Relaxed crystal structures

RaF2 (Fm-3m), relaxed in r2SCAN0:
{"group": "Fm-3m", "cell": {"a": 6.369}, "sites": [["Ra", "4a", 0, 0, 0], ["F", "8c", 0.25, 0.25, 0.25]]}

Ra2MgF6 (I4/mmm), relaxed in r2SCAN0:
{"group": "I4/mmm", "cell": {"a": 4.089, "c": 16.726}, "sites": [["Mg", "2a", 0, 0, 0], ["Ra", "4e", 0, 0, 0.3518], ["F", "4c", 0, 0.5, 0], ["F", "4e", 0, 0, 0.1141], ["F", "4d", 0, 0.5, 0.25]]}

Ba2MgF6 (I4/mmm), relaxed in r2SCAN0:
{"group": "I4/mmm", "cell": {"a": 4.012, "c": 16.331}, "sites": [["Mg", "2a", 0, 0, 0], ["Ba", "4e", 0, 0, 0.3496], ["F", "4c", 0, 0.5, 0], ["F", "4e", 0, 0, 0.1169], ["F", "4d", 0, 0.5, 0.25]]}

Ra2BeF6 (I4/mmm), relaxed in r2SCAN0:
{"group": "I4/mmm", "cell": {"a": 4.16, "c": 15.292}, "sites": [["Be", "2a", 0, 0, 0], ["Ra", "4e", 0, 0, 0.3602], ["F", "4c", 0, 0.5, 0], ["F", "4e", 0, 0, 0.0982], ["F", "4d", 0, 0.5, 0.25]]}

Ba2BeF6 (I4/mmm), relaxed in r2SCAN0:
{"group": "I4/mmm", "cell": {"a": 4.047, "c": 14.933}, "sites": [["Be", "2a", 0, 0, 0], ["Ba", "4e", 0, 0, 0.3586], ["F", "4c", 0, 0.5, 0], ["F", "4e", 0, 0, 0.1014], ["F", "4d", 0, 0.5, 0.25]]}

RaF2 (P4/nmm), relaxed in r2SCAN0:
{"group": "P4/nmm", "origin": 2, "cell": {"a": 4.102, "c": 6.975}, "sites": [["Ra", "2c", 0.25, 0.25, 0.2435], ["F", "2a", 0.75, 0.25, 0], ["F", "2c", 0.25, 0.25, 0.638]]}

LiRaF3 (P63/mmc), relaxed in r2SCAN0:
{"group": "P6_3/mmc", "cell": {"a": 5.727, "c": 4.704}, "sites": [["Ra", "2d", "1/3", "2/3", 0.75], ["Li", "2a", 0, 0, 0], ["F", "6h", 0.161, 0.322, 0.25]]}

LiRaF3 (P4/nmm), relaxed in r2SCAN0:
{"group": "P4/nmm", "origin": 2, "cell": {"a": 3.957, "c": 9.355}, "sites": [["Ra", "2c", 0.25, 0.25, 0.1875], ["Li", "2c", 0.25, 0.25, 0.5489], ["F", "2a", 0.75, 0.25, 0], ["F", "2b", 0.75, 0.25, 0.5], ["F", "2c", 0.25, 0.25, 0.743]]}
